Relaxed structures: amorphous SiO2/HfO2 with an oxide layer of 75% Pb and 25% Nb

Each slab has the added oxide between SiO2 below and HfO2 above. Learned potentials melted, quenched and relaxed it. DFT then relaxed only its middle, for up to 12 steps.

A slab (Hf24Nb2O107Pb6Si24), relaxed in r2SCAN:
163
Lattice="10.5 0 0 0 10.5 0 0 0 30" pbc="T T F"
O 4.816 9.271 5.378
O 5.303 1.534 5.504
O 2.946 6.941 5.601
O 7.318 10.379 5.589
O 1.127 8.597 5.692
O 5.71 4.229 5.805
Si 5.718 0.02 5.951
O 1.994 0.681 6.021
O 5.503 6.865 6.085
Si 4.252 7.87 6.093
O 0.053 6.23 6.168
O 7.854 5.862 6.303
Si 1.434 7.113 6.287
O 9.991 10.393 6.295
Si 5.011 2.874 6.386
O 3.381 3.003 6.352
O 0.699 2.908 6.461
Si 1.025 9.971 6.52
Si 8.499 0.38 6.601
O 8.59 2.023 6.578
Si 6.28 5.552 6.592
Si 2.096 2.129 6.777
Si 9.253 5.872 7.136
Si 9.8 2.844 7.308
O 5.594 0.103 7.574
O 3.852 8.416 7.56
O 9.397 4.352 7.674
O 5.571 2.79 7.93
O 1.685 7.072 7.906
O 8.112 10.235 8.044
O 1.512 9.627 8.05
O 6.005 5.307 8.193
O 2.183 1.842 8.382
O 9.069 6.907 8.399
Si 2.499 8.381 8.442
O 10.091 1.973 8.645
Si 6.66 10.375 8.756
Si 5.738 3.947 9.069
O 6.007 8.99 9.381
Si 1.048 1.898 9.541
O 6.461 0.946 9.949
O 4.335 4.108 9.886
O 3.217 8.519 9.911
O 6.979 3.654 10.026
Si 9.179 6.744 10.007
Si 4.779 8.717 10.413
O 1.793 3.065 10.45
O 9.097 5.186 10.489
O 0.057 7.409 10.522
O 0.794 0.673 10.554
O 7.883 7.482 10.659
Si 3.363 3.31 10.966
O 4.196 1.896 11.16
Si 7.878 4.36 11.157
O 5.214 7.325 11.177
Si 5.492 0.95 11.274
O 4.88 9.944 11.492
Si 6.726 7.031 11.69
O 9.046 0.625 11.919
Si 0.178 0.35 12.037
O 6.922 5.431 11.959
O 8.431 3.213 12.127
Si 0.556 7.678 12.062
O 0.445 9.274 12.347
O 3.217 4.071 12.358
O 1.96 7.059 12.441
O 6.513 1.376 12.482
Si 8.106 1.696 12.693
O 9.895 6.967 13.022
O 6.934 7.827 13.088
O 0.811 1.211 13.225
Pb 3.564 5.92 13.391
Pb 0.34 3.132 14.094
O 8.543 1.767 14.215
Nb 8.456 7.37 14.175
O 7.999 5.856 15.123
O 8.916 8.76 15.143
Pb 1.496 8.669 15.338
O 2.237 5.337 15.527
O 2.825 0.736 16.212
Pb 8.694 0.707 16.156
O 0.398 2.177 16.305
Pb 4.803 10.12 16.277
O 10.047 4.727 16.436
O 0.425 10.158 16.604
Si 1.357 0.946 16.793
O 0.436 7.323 16.821
O 3.621 8.417 16.789
O 7.484 3.139 16.88
Nb 1.127 5.52 16.911
Hf 8.045 5.041 16.973
O 6.675 6.46 17.502
Pb 3.812 2.554 18.212
O 5.706 1.101 18.304
O 1.536 1.293 18.409
O 1.474 4.15 18.455
O 8.959 1.39 18.609
O 9.024 6.515 18.551
O 1.943 6.589 18.565
O 5.649 3.93 18.683
O 5.466 8.902 18.654
O 8.886 9.075 18.667
O 8.902 3.964 18.786
Hf 3.515 8.024 18.764
O 1.821 9.149 18.796
Hf 7.151 2.557 18.869
Hf 7.264 7.767 18.863
Hf 0.13 7.891 18.927
Hf 0.049 2.632 19.029
O 3.973 6.385 19.887
O 3.691 1.082 20.073
Hf 5.442 10.449 20.112
Hf 1.923 0.079 20.21
Hf 1.996 5.233 20.17
Hf 8.887 10.479 20.206
Hf 5.44 5.07 20.261
Hf 8.946 5.307 20.278
O 7.098 6.365 20.301
O 7.136 1.11 20.406
O 0.226 6.433 20.401
O 0.163 1.21 20.493
O 3.6 3.969 20.648
O 0.088 9.142 20.642
O 3.661 9.108 20.599
O 7.176 9.098 20.634
O 7.228 3.818 20.692
O 0.212 3.889 20.665
O 1.918 5.019 22.317
O 5.413 5.015 22.32
O 8.913 5.014 22.32
O 1.916 10.269 22.309
O 5.412 10.265 22.311
O 8.916 10.264 22.316
O 1.91 2.492 22.512
O 5.412 2.491 22.511
O 8.916 2.488 22.511
O 1.912 7.743 22.515
O 5.414 7.737 22.51
O 8.913 7.739 22.506
Hf 0.163 3.603 22.804
Hf 3.662 3.605 22.805
Hf 7.165 3.604 22.802
Hf 0.162 8.855 22.796
Hf 3.665 8.852 22.797
Hf 7.163 8.854 22.797
Hf 1.913 1.016 23.897
Hf 5.411 1.017 23.895
Hf 8.914 1.018 23.898
Hf 1.913 6.268 23.901
Hf 5.414 6.266 23.902
Hf 8.914 6.271 23.899
O 0.161 2.163 24.33
O 3.659 2.163 24.325
O 7.165 2.165 24.322
O 0.17 4.975 24.273
O 3.664 4.972 24.279
O 7.165 4.974 24.275
O 0.159 7.416 24.324
O 3.665 7.412 24.323
O 7.164 7.416 24.323
O 0.171 10.222 24.27
O 3.665 10.222 24.269
O 7.156 10.226 24.267

A slab (Hf24Nb2O107Pb6Si24), relaxed in r2SCAN:
163
Lattice="10.5 0 0 0 10.5 0 0 0 30" pbc="T T F"
O 3.835 1.949 5.368
O 5.42 7.312 5.367
O 7.179 9.641 5.528
O 4.566 9.791 5.45
O 4.214 4.76 5.615
O 2.009 0.063 5.802
O 2.869 7.014 5.906
O 0.617 8.298 5.859
Si 5.799 8.831 5.933
O 9.753 10.49 5.86
Si 3.579 0.453 6.011
O 0.619 5.64 5.994
Si 4.319 6.324 6.11
O 7.817 1.751 6.217
Si 3.627 3.347 6.214
Si 8.202 0.136 6.34
O 2.006 3.444 6.392
Si 0.658 9.84 6.356
O 9.778 3.491 6.502
Si 1.352 7.005 6.454
Si 0.667 4.243 6.824
Si 8.435 2.931 7.202
O 5.976 8.555 7.526
O 3.978 0.544 7.589
O 4.425 3.103 7.61
O 7.401 4.099 7.725
O 4.625 6.351 7.713
O 8.092 10.269 7.935
O 0.725 9.852 7.965
O 1.272 7.04 8.088
Si 4.677 1.736 8.448
O 0.771 4.534 8.423
Si 5.634 7.336 8.539
O 8.822 2.155 8.569
O 6.238 1.427 8.772
Si 7.788 0.97 8.983
O 6.863 6.361 8.989
Si 7.195 4.795 9.229
Si 1.18 5.89 9.23
O 2.696 9.381 9.544
Si 1.111 9.808 9.517
O 3.858 1.868 9.828
O 5.019 8.09 9.832
O 0.916 0.891 9.905
O 8.541 4.431 10.024
O 2.545 5.905 10.086
O 6.021 4.405 10.337
O 8.143 0.387 10.426
O 0.004 5.952 10.38
O 0.335 8.828 10.495
Si 3.812 8.881 10.571
O 0.31 3.309 10.989
Si 9.788 4.583 11.031
Si 0.763 1.765 11.242
Si 3.751 1.312 11.325
O 4.251 10.241 11.39
Si 2.886 6.277 11.658
O 3.311 7.864 11.712
Si 5.748 5.123 11.8
O 2.267 1.643 11.925
Si 8.528 0.716 11.969
O 4.171 5.353 12.019
O 10.102 1.091 12.168
O 4.859 2.049 12.22
O 7.641 2.079 12.217
O 6.668 6.356 12.249
Pb 10.459 7.593 12.258
O 9.371 4.98 12.52
O 1.663 6.152 12.656
Si 6.243 2.404 12.936
O 8.098 10.012 12.924
O 6.195 4.031 13.028
Pb 6.146 9.486 13.671
Pb 7.841 5.504 13.953
O 6.223 1.504 14.273
Pb 2.626 4.138 15.567
O 8.606 1.404 15.82
Si 6.956 1.454 15.827
O 6.569 10.231 15.78
O 6.655 3.205 15.916
O 4.57 5.056 16.566
O 10.417 9.57 16.59
O 4.399 8.25 16.742
O 3.824 2.538 16.813
Nb 9.952 0.717 17.037
O 1.047 1.74 16.983
Nb 5.442 3.449 17.335
O 6.272 1.444 17.393
O 1.81 4.836 17.376
Hf 5.501 9.861 17.462
Pb 2.088 8.595 17.676
Hf 5.156 6.683 17.769
O 3.632 0.036 17.942
O 6.609 5.106 17.909
O 6.608 8.222 17.958
Hf 2.513 1.701 18.404
O 8.802 0.702 18.529
O 3.542 6.61 18.979
O 1.221 0.001 19.065
O 3.589 3.371 19.153
Hf 2.039 4.902 19.27
O 6.008 3.127 19.369
O 0.904 6.574 19.417
O 1.059 3.037 19.512
O 6.11 10.388 19.474
Hf 7.467 1.609 19.768
O 8.581 3.495 19.753
Hf 7.181 4.965 19.828
O 5.882 6.64 19.794
Pb 7.671 8.546 19.9
O 8.562 6.325 20.31
O 3.324 1.066 20.593
O 3.341 8.822 20.808
Hf 1.651 10.173 20.912
Hf 10.146 2.883 20.981
Hf 4.555 3.275 20.971
Hf 10.351 6.656 21.019
Hf 4.303 6.918 20.959
O 3.421 5.054 21.087
Hf 4.847 10.266 21.051
O 8.697 1.443 21.192
O 5.858 1.548 21.481
O 6.027 4.647 21.485
O 0.49 4.822 21.484
O 0.657 8.476 21.504
O 5.826 8.47 21.529
O 0.841 1.36 21.595
O 4.67 3.177 23.169
O 9.924 3.161 23.171
O 4.673 6.667 23.169
O 9.928 6.664 23.172
O 4.671 10.165 23.162
O 9.921 10.17 23.165
O 1.948 3.171 23.369
O 7.198 3.171 23.364
O 1.951 6.668 23.365
O 7.203 6.665 23.359
O 1.948 10.17 23.357
O 7.195 10.166 23.368
Hf 0.836 8.42 23.649
Hf 0.833 1.419 23.651
Hf 6.086 1.419 23.651
Hf 0.835 4.92 23.657
Hf 6.082 4.92 23.654
Hf 6.085 8.414 23.65
Hf 3.419 10.169 24.745
Hf 3.419 3.171 24.755
Hf 8.669 3.166 24.753
Hf 3.421 6.67 24.755
Hf 8.668 6.665 24.752
Hf 8.671 10.166 24.75
O 4.712 1.421 25.117
O 9.962 1.414 25.125
O 4.713 4.922 25.129
O 9.962 4.915 25.126
O 4.713 8.42 25.122
O 9.963 8.421 25.119
O 2.272 1.418 25.176
O 7.522 1.42 25.178
O 2.272 4.922 25.186
O 7.521 4.92 25.18
O 2.272 8.423 25.176
O 7.522 8.412 25.178

A slab (Hf24Nb2O107Pb6Si24), relaxed in r2SCAN:
163
Lattice="10.5 0 0 0 10.5 0 0 0 30" pbc="T T F"
O 3.696 0.195 5.374
O 1.957 2.213 5.412
O 0.95 10.071 5.461
O 6.264 9.827 5.574
O 7.103 7.134 5.747
Si 2.177 0.62 5.834
O 6.562 4.452 5.842
O 9.173 5.46 5.838
O 8.821 9.131 5.757
O 1.336 4.87 5.928
O 0.394 7.495 6.089
Si 5.102 0.3 6.231
O 3.919 3.954 6.187
Si 7.304 8.705 6.202
Si 10.387 9.056 6.245
Si 2.313 3.588 6.278
Si 7.601 5.665 6.285
O 5.554 1.892 6.35
Si 0.138 5.901 6.439
Si 5.445 3.518 6.644
O 2.238 0.575 7.443
O 4.855 10.169 7.715
O 2.057 3.175 7.826
O 6.982 8.707 7.816
O 10.259 9.547 7.788
O 7.612 5.646 7.907
O 0.058 5.784 8.053
O 5.776 3.847 8.234
Si 1.889 1.726 8.51
O 4.657 7.613 8.62
Si 5.565 8.991 8.58
O 0.335 1.472 8.906
O 2.035 7.198 8.905
Si 6.919 4.729 9.038
Si 10.296 10.442 9.116
Si 0.738 6.34 9.373
O 2.991 1.778 9.667
Si 3.432 7.453 9.685
O 8.778 10.458 9.72
O 6.161 9.473 10.004
O 7.881 3.885 10.09
O 10.232 7.295 10.195
O 0.834 9.865 10.248
O 1.218 5.095 10.302
O 6.311 5.611 10.301
O 3.327 8.951 10.352
O 3.573 6.169 10.697
Si 7.597 9.838 10.676
Si 3.331 2.015 11.224
Si 2.147 9.699 11.192
Si 7.392 4.9 11.355
Si 2.454 5.156 11.353
O 8.255 8.551 11.413
O 4.883 1.807 11.537
Si 9.306 7.331 11.53
O 2.873 3.575 11.656
O 8.591 5.921 11.663
O 7.189 0.463 11.768
O 2.481 0.701 11.827
O 1.882 8.691 12.419
Si 5.79 0.854 12.562
Pb 9.726 1.459 12.676
O 1.932 5.948 12.688
O 6.945 4.326 12.768
O 10.209 7.484 12.86
O 4.934 10.197 13.195
Si 1.296 7.391 13.253
O 6.351 1.867 13.731
O 9.202 3.173 14.077
O 0.929 1.831 14.247
Pb 2.93 0.011 14.487
O 9.043 0.41 14.547
O 3.812 2.173 14.563
Nb 7.603 4.098 14.669
Pb 2.095 3.645 14.79
O 1.519 7.57 14.799
Si 5.367 2.159 15
O 8.008 5.702 15.108
O 5.842 3.638 15.496
Pb 9.321 8.951 15.645
Hf 9.886 1.908 15.701
O 5.637 1.002 16.092
O 8.38 3.071 16.512
O 0.841 3.016 16.65
Pb 3.042 7.192 16.649
O 0.021 0.196 16.703
O 2.733 0.456 16.764
Si 1.442 10.366 17.432
O 1.449 8.692 17.518
O 7.824 9.356 17.541
O 4.898 8.785 17.575
Hf 6.092 10.421 17.631
O 2.474 4.852 17.736
Pb 4.663 3.479 18.15
Nb 1.227 3.687 18.432
O 9.96 4.659 18.548
Hf 8.294 3.379 18.573
O 6.629 4.508 18.628
O 6.915 1.629 18.703
O 9.934 2.158 18.925
O 9.966 7.228 19.026
O 1.262 0.131 19.062
O 2.538 2.453 19.057
O 2.991 7.197 19.085
O 6.446 7.158 19.123
O 4.739 0.212 19.253
Hf 8.179 8.288 19.327
Hf 4.649 8.518 19.544
Hf 1.123 8.496 19.552
O 6.681 9.52 20.081
O 9.741 9.496 20.094
O 4.559 4.686 20.179
O 1.298 4.658 20.303
Hf 2.972 0.902 20.402
Hf 6.468 5.624 20.391
Hf 9.937 5.702 20.428
O 2.905 9.363 20.394
Hf 10.033 0.931 20.465
O 8.278 4.51 20.482
Hf 6.381 0.93 20.566
Hf 2.981 5.806 20.591
O 8.217 1.676 21.045
O 8.238 7.029 21.007
O 1.231 1.682 21.148
O 4.677 1.875 21.092
O 1.175 7.116 21.061
O 4.715 7.099 21.082
O 2.957 0.6 22.702
O 6.461 0.6 22.702
O 9.96 0.599 22.703
O 6.466 5.85 22.698
O 9.961 5.849 22.701
O 2.964 5.851 22.702
O 2.965 3.127 22.902
O 6.467 3.128 22.899
O 9.964 3.128 22.9
O 2.964 8.379 22.896
O 6.463 8.378 22.893
O 9.964 8.377 22.896
Hf 1.213 2.016 23.188
Hf 4.717 2.017 23.186
Hf 8.214 2.015 23.188
Hf 1.214 7.266 23.183
Hf 4.713 7.266 23.182
Hf 8.214 7.266 23.181
Hf 2.965 4.601 24.288
Hf 6.467 4.605 24.286
Hf 9.964 4.601 24.288
Hf 2.963 9.853 24.287
Hf 6.462 9.85 24.285
Hf 9.962 9.852 24.286
O 1.211 0.647 24.66
O 4.711 0.648 24.658
O 8.212 0.648 24.663
O 1.214 3.455 24.716
O 4.718 3.458 24.713
O 8.215 3.459 24.713
O 1.215 5.897 24.657
O 4.717 5.898 24.655
O 8.214 5.901 24.659
O 1.213 8.707 24.709
O 4.714 8.706 24.709
O 8.211 8.707 24.706

A slab (Hf24Nb2O107Pb6Si24), relaxed in r2SCAN:
163
Lattice="10.5 0 0 0 10.5 0 0 0 30" pbc="T T F"
O 8.274 3.358 5.318
O 6.327 1.685 5.399
O 5.627 4.313 5.633
O 10.084 5.055 5.727
O 4.597 10.316 5.759
O 1.891 0.118 5.858
Si 6.782 3.162 5.889
O 0.167 2.249 6.032
Si 9.652 3.538 6.174
O 1.067 7.062 6.18
O 9.02 7.674 6.199
O 9.786 10.264 6.159
Si 5.993 0.391 6.327
O 7.184 9.766 6.261
O 3.271 8.268 6.399
O 3.303 5.57 6.474
Si 10.114 6.482 6.537
Si 3.222 9.884 6.479
Si 0.534 0.724 6.561
Si 8.67 9.215 6.69
Si 4.653 4.762 6.899
Si 2.508 6.942 6.891
O 6.888 3.154 7.518
O 4.352 3.371 7.735
O 9.363 3.619 7.757
O 5.704 0.952 7.851
O 5.41 5.811 7.865
O 3.261 10.345 8.031
O 9.987 6.098 8.129
O 0.81 0.624 8.191
Si 5.638 2.513 8.324
O 8.748 9.251 8.311
O 2.224 7.022 8.484
Si 9.175 4.836 8.796
O 6.569 7.898 8.809
Si 2.168 0.381 9.081
O 7.698 5.417 9.06
Si 6.348 6.304 9.065
O 1.629 4.335 9.395
Si 7.702 8.856 9.453
Si 2.329 5.8 9.634
O 2.381 1.852 9.733
O 5.948 2.589 9.88
O 3.867 5.31 10.063
O 7.033 10.198 10.067
O 9.681 4.71 10.286
O 2.03 9.895 10.361
Si 1.769 3.118 10.522
O 6.051 6.451 10.7
O 8.242 7.982 10.734
O 1.686 6.369 11.015
O 4.501 10.403 10.975
Si 6.522 2.676 11.4
O 0.382 2.876 11.398
Si 6.059 10.279 11.361
O 8.094 3.053 11.521
Si 4.13 4.567 11.544
O 3.564 8.075 11.507
Si 3.164 9.656 11.526
O 2.923 3.482 11.608
Si 9.538 3.818 11.6
Si 6.98 7.425 11.648
O 5.523 3.836 11.979
O 6.395 1.201 12.101
Si 2.712 6.869 12.172
O 6.288 8.851 12.177
O 3.792 5.729 12.623
O 9.537 4.797 12.896
O 7.439 6.498 12.861
O 2.734 10.049 13.022
O 1.964 7.386 13.475
Si 8.675 5.905 13.762
Pb 0.259 9 13.787
O 9.483 7.233 14.257
Pb 3.527 8.579 14.662
O 8.107 5.283 15.131
O 8.71 2.296 15.232
O 1.216 5.371 15.666
O 1.504 8.537 15.706
O 8.774 9.932 15.778
Pb 8.17 7.76 16.219
Pb 9.623 4.253 16.444
Pb 1.707 0.696 16.475
Nb 8.532 1.097 16.543
Pb 5.085 3.229 16.608
Nb 1.454 6.787 16.705
O 6.77 1.693 17.133
O 3.3 6.996 17.095
O 10.295 1.702 17.2
O 3.399 1.943 17.171
O 10.081 7.143 17.186
O 1.381 5.816 18.629
O 1.613 0.511 18.788
O 8.534 0.559 18.772
O 5.114 3.154 18.9
O 5.169 5.837 18.929
O 8.429 5.812 18.946
O 8.585 3.062 18.985
O 1.544 8.255 18.962
O 5.119 8.34 19.019
O 8.441 8.319 18.996
O 5.049 0.642 19.055
O 1.52 3.037 19.073
Hf 3.436 7.085 19.15
Hf 6.792 1.742 19.275
Hf 3.311 1.785 19.262
Hf 10.323 1.808 19.297
Hf 10.197 7.047 19.279
Hf 6.781 7.007 19.466
Hf 1.523 4.474 20.444
Hf 1.573 9.639 20.441
Hf 8.527 4.42 20.494
Hf 5.044 4.462 20.484
O 3.243 5.586 20.538
Hf 5.033 9.722 20.506
Hf 8.555 9.703 20.466
O 10.321 0.312 20.646
O 3.235 0.321 20.728
O 6.862 0.319 20.733
O 10.296 5.573 20.678
O 3.37 3.083 20.91
O 6.776 3.061 20.904
O 6.785 5.589 20.883
O 3.314 8.307 20.895
O 10.265 8.313 20.914
O 10.263 3.073 20.956
O 6.799 8.319 20.995
O 1.547 4.211 22.61
O 5.048 4.216 22.611
O 8.539 4.216 22.612
O 1.546 9.46 22.605
O 5.048 9.464 22.607
O 8.538 9.465 22.606
O 1.55 1.685 22.801
O 5.051 1.687 22.806
O 8.549 1.689 22.804
O 1.549 6.934 22.803
O 5.049 6.937 22.807
O 8.548 6.937 22.805
Hf 3.3 2.801 23.092
Hf 6.799 2.805 23.095
Hf 10.3 2.8 23.093
Hf 3.301 8.049 23.09
Hf 10.3 8.049 23.088
Hf 6.799 8.054 23.092
Hf 1.55 0.213 24.188
Hf 5.05 0.214 24.192
Hf 8.548 0.215 24.191
Hf 1.549 5.464 24.193
Hf 5.05 5.465 24.196
Hf 8.548 5.466 24.196
O 3.299 1.36 24.618
O 6.8 1.362 24.619
O 10.301 1.36 24.617
O 3.299 4.169 24.566
O 6.797 4.172 24.574
O 10.298 4.17 24.563
O 3.299 6.612 24.62
O 6.801 6.613 24.621
O 10.3 6.612 24.618
O 3.299 9.419 24.561
O 6.797 9.421 24.568
O 10.297 9.419 24.558

A slab (Hf24Nb2O107Pb6Si24), relaxed in r2SCAN:
163
Lattice="10.5 0 0 0 10.5 0 0 0 30" pbc="T T F"
O 10.432 10.447 5.158
O 2.629 0.649 5.259
O 0.204 5.222 5.256
O 7.85 9.579 5.281
O 0.784 2.546 5.436
O 2.8 4.302 5.376
O 8.093 5.905 5.447
O 5.471 4.987 5.488
O 6.049 7.687 5.64
O 9.876 7.841 5.61
Si 1.084 0.961 5.74
O 5.212 10.276 5.655
Si 1.238 4.073 5.837
Si 9.383 9.387 5.851
O 4.524 2.376 5.971
Si 6.55 6.152 5.954
Si 9.622 6.257 5.957
Si 6.425 9.243 6.039
Si 4.026 0.804 6.127
Si 4.257 4.004 6.071
O 1.032 0.646 7.327
O 1.184 4.244 7.449
O 6.723 6.075 7.549
O 9.28 9.691 7.456
O 4.113 4.438 7.628
O 9.85 6.064 7.575
O 6.734 9.429 7.641
O 3.598 0.367 7.661
Si 2.177 0.593 8.45
Si 8.024 10.09 8.405
O 7.815 1.216 8.495
Si 0.467 5.274 8.469
O 5.628 2.714 8.775
O 2.215 2.055 9.102
Si 4.747 4.037 9.057
O 1.655 6.21 9.078
Si 6.412 6.463 9.084
O 5.391 7.714 9.391
Si 6.671 1.758 9.505
O 1.933 10.021 9.641
O 10.361 4.447 9.739
O 5.681 5.162 9.691
O 8.095 9.55 9.908
O 5.754 0.53 10.027
O 7.723 6.69 10.019
O 3.655 3.811 10.232
Si 2.741 2.522 10.541
Si 1.906 6.673 10.617
O 7.332 2.429 10.824
O 0.946 7.927 10.851
Si 4.813 7.881 10.915
O 3.424 7.053 10.984
Si 1.242 9.501 11.044
Si 0.463 4.215 11.236
O 10.251 10.14 11.158
O 3.535 1.353 11.289
Si 4.868 0.451 11.381
O 1.443 2.928 11.405
Si 8.728 9.68 11.39
O 4.549 9.377 11.478
O 1.371 5.506 11.612
Si 7.52 6.938 11.632
O 5.948 7.269 11.899
O 8.434 8.228 12.069
O 8.171 0.411 12.313
Si 7.241 1.764 12.32
O 9.829 3.93 12.31
O 7.815 5.579 12.428
O 1.979 9.789 12.424
O 5.746 1.155 12.566
Si 8.55 4.372 13.215
O 7.672 2.971 13.319
Pb 0.368 0.899 13.75
Pb 2.188 8.865 14.498
O 9.098 4.976 14.59
O 10.489 9.316 14.797
Pb 1.069 4.355 14.944
O 2.407 0.657 15.051
O 10.279 2.551 15.23
O 4.038 3.131 15.47
O 3.138 5.935 15.671
O 7.937 0.338 16.022
O 4.914 0.149 16.171
O 8.404 7.337 16.174
Nb 3.572 1.448 16.301
Hf 9.208 9.209 16.439
Hf 8.868 5.489 16.59
Hf 9.088 1.922 16.656
O 7.91 3.656 16.652
Nb 3.737 4.631 16.701
O 0.334 5.411 16.919
O 10.374 0.344 17.056
O 2.233 3.37 17.178
O 5.522 5.012 17.165
Hf 6.33 0.291 17.651
O 5.256 2.145 17.773
O 2.671 0.972 17.9
Pb 6.259 7.253 17.939
O 0.06 8.451 17.916
O 7.701 9.272 18.034
O 10.087 2.708 18.268
O 7.712 1.689 18.374
Hf 6.649 3.624 18.355
O 2.77 5.482 18.404
O 2.594 8.665 18.36
O 7.919 5.52 18.469
Hf 1.403 7.012 18.494
Hf 1.206 10.257 18.509
Hf 0.991 3.981 18.85
O 5.099 9.984 19.076
O 0.034 5.775 19.362
O 5.052 4.122 19.613
O 10.263 0.358 19.75
O 4.714 7.126 19.687
Pb 4.043 1.843 19.995
Hf 9.054 1.903 20.057
Hf 3.758 8.893 20.125
Pb 8.793 9.006 20.109
O 7.687 3.56 20.163
Hf 3.846 5.45 20.335
O 2.365 3.721 20.382
O 2.157 7.107 20.41
O 2.266 10.385 20.39
Hf 8.837 5.227 20.451
O 10.221 3.536 20.58
O 7.68 0.459 20.755
O 7.69 6.884 20.825
O 5.176 9.048 21.825
O 10.491 5.595 22.047
O 5.196 5.663 22.02
O 0.145 1.638 22.191
O 0.188 8.764 22.198
O 2.639 8.834 22.201
O 2.656 1.716 22.346
O 5.451 1.869 22.258
O 2.716 5.372 22.26
Hf 6.643 0.029 22.494
Hf 1.816 3.58 22.488
Hf 1.609 7.035 22.506
Hf 1.528 0.031 22.571
O 7.911 5.073 22.55
Hf 6.852 6.899 22.677
O 7.887 8.925 22.721
O 7.962 1.44 23.146
Hf 6.763 3.378 23.636
Hf 4.126 8.807 23.615
Hf 9.49 5.258 23.734
Hf 4.245 5.508 23.769
Hf 9.548 8.6 23.772
Hf 4.178 1.621 23.868
Hf 9.723 1.921 23.867
O 3.402 3.585 23.938
O 0.486 3.584 24.014
O 0.296 7.01 24.076
O 2.983 7.125 24.105
O 5.474 7.337 24.051
O 5.421 10.344 24.064
O 8.356 6.95 24.195
O 2.872 10.467 24.177
O 10.394 10.495 24.22
O 8.573 3.53 24.576
O 5.934 4.863 24.555
O 5.704 2.311 24.876

A slab (Hf24Nb2O107Pb6Si24), relaxed in r2SCAN:
163
Lattice="10.5 0 0 0 10.5 0 0 0 30" pbc="T T F"
O 8.019 7.15 5.306
O 6.321 9.27 5.412
O 5.318 6.712 5.558
O 4.869 4.063 5.699
O 8.17 0.663 5.762
O 5.598 1.404 5.934
Si 6.573 7.713 5.884
O 0.346 6.641 5.954
O 3.066 2.214 6.112
Si 6.651 0.181 6.198
O 2.818 5.676 6.205
O 0.367 1.914 6.35
Si 4.449 5.534 6.299
Si 9.285 6.987 6.345
Si 4.62 2.615 6.431
O 8.524 3.012 6.531
Si 9.27 1.555 6.627
O 1.88 10.378 6.677
Si 1.857 1.486 6.909
Si 1.638 6.504 6.955
O 9.398 8.479 6.997
O 8.886 5.684 7.227
O 2.342 7.92 7.275
O 6.735 7.722 7.504
Si 8.494 4.187 7.643
O 6.513 10.289 7.797
O 9.37 0.597 7.95
O 4.791 5.529 7.894
Si 1.972 9.331 7.91
O 4.869 2.918 8.033
O 7.057 4.287 8.344
Si 9.541 9.507 8.253
O 1.124 5.967 8.422
O 2.27 1.735 8.496
Si 6.81 8.898 8.614
O 9.59 3.572 8.671
Si 5.484 4.293 8.688
O 0.569 9.319 8.746
O 3.149 9.835 8.902
O 8.338 9.054 9.242
O 5.813 8.579 9.799
Si 1.322 5.766 10.038
Si 1.93 1.758 10.062
Si 9.983 3.351 10.211
O 5.274 4.675 10.232
O 0.343 1.964 10.295
O 2.879 5.744 10.445
O 0.678 4.382 10.525
Si 3.043 9.706 10.524
O 3.058 2.654 10.78
O 2.011 0.388 10.905
O 0.433 6.798 10.922
O 2.322 8.393 11.054
O 8.825 3.166 11.263
Si 4.251 5.469 11.262
O 5.702 2.327 11.539
O 4.312 10.074 11.505
O 10.187 9.209 11.587
Si 0.846 8.128 11.738
Pb 6.447 8.203 11.793
Si 4.223 2.763 11.903
O 4.909 6.733 11.942
Pb 9.806 0.667 12.375
O 4.06 4.297 12.421
Pb 7.144 3.554 12.657
Si 4.058 0.087 13.042
O 3.889 1.745 13.242
O 1.147 7.926 13.353
O 2.662 10.02 13.582
O 7.572 1.354 13.688
O 5.477 10.094 13.713
Si 1.446 9.188 14.34
O 0.058 10.059 14.55
Si 6.628 0.434 14.561
Pb 1.14 2.458 14.923
O 5.9 3.572 15.095
O 2.987 3.965 15.29
Nb 4.346 2.74 15.538
O 7.536 10.034 15.633
O 5.637 1.042 15.732
O 1.994 8.967 15.818
O 2.884 1.215 15.968
O 7.53 6.507 16.224
O 10.223 1.493 16.35
Hf 9.444 10.162 16.435
O 3.315 6.311 16.567
O 4.562 8.903 16.685
Pb 7.547 3.439 16.876
O 1.096 3.472 17.011
O 10.176 8.496 17.11
Hf 2.787 10.143 17.217
O 4.346 3.143 17.355
Hf 2.748 4.61 17.393
Si 3.897 7.555 17.393
Hf 6.077 10.28 17.375
Nb 7.231 6.838 17.886
O 7.128 8.797 18.091
O 9.179 0.497 18.338
O 6.763 1.51 18.261
Hf 0.249 2.144 18.287
O 5.158 6.881 18.258
O 2.654 8.214 18.251
O 6.964 4.903 18.513
O 4.435 0.126 18.564
O 1.424 0.375 18.553
O 1.303 5.649 18.614
Hf 0.265 7.375 18.579
O 8.899 6.575 18.856
O 9.178 3.119 19.131
O 3.774 4.745 19.185
Pb 4.898 2.722 19.679
O 1.493 2.975 19.697
Hf 8.093 1.388 19.91
O 0.487 8.46 20.145
Hf 8.139 4.743 20.305
Hf 4.676 6.249 20.253
O 4.604 8.191 20.349
Hf 1.382 4.75 20.491
Hf 1.055 10.25 20.515
O 7.112 3.057 20.569
Hf 4.714 10.038 20.558
O 6.483 0.451 20.856
O 9.945 0.835 20.898
O 10.035 5.398 20.914
O 6.535 5.907 20.943
O 2.951 0.391 20.988
O 2.85 6.026 21.093
O 1.224 9.83 22.645
O 4.734 9.831 22.646
O 8.229 9.832 22.646
O 1.229 4.579 22.651
O 4.724 4.58 22.653
O 8.234 4.583 22.653
O 1.233 1.858 22.834
O 4.727 1.859 22.839
O 8.23 1.858 22.839
O 1.23 7.104 22.843
O 4.729 7.106 22.841
O 8.227 7.107 22.841
Hf 2.979 0.741 23.125
Hf 6.479 0.741 23.127
Hf 9.98 0.739 23.126
Hf 2.979 5.987 23.136
Hf 6.478 5.991 23.133
Hf 9.978 5.988 23.136
Hf 1.231 3.323 24.232
Hf 4.728 3.324 24.234
Hf 8.232 3.324 24.232
Hf 1.229 8.574 24.23
Hf 4.73 8.575 24.23
Hf 8.229 8.578 24.231
O 2.974 4.614 24.609
O 6.479 4.617 24.604
O 9.983 4.616 24.61
O 2.976 9.865 24.593
O 6.481 9.87 24.602
O 9.978 9.868 24.601
O 2.979 2.171 24.659
O 6.479 2.177 24.655
O 9.982 2.174 24.652
O 2.981 7.424 24.662
O 6.477 7.427 24.659
O 9.977 7.426 24.659
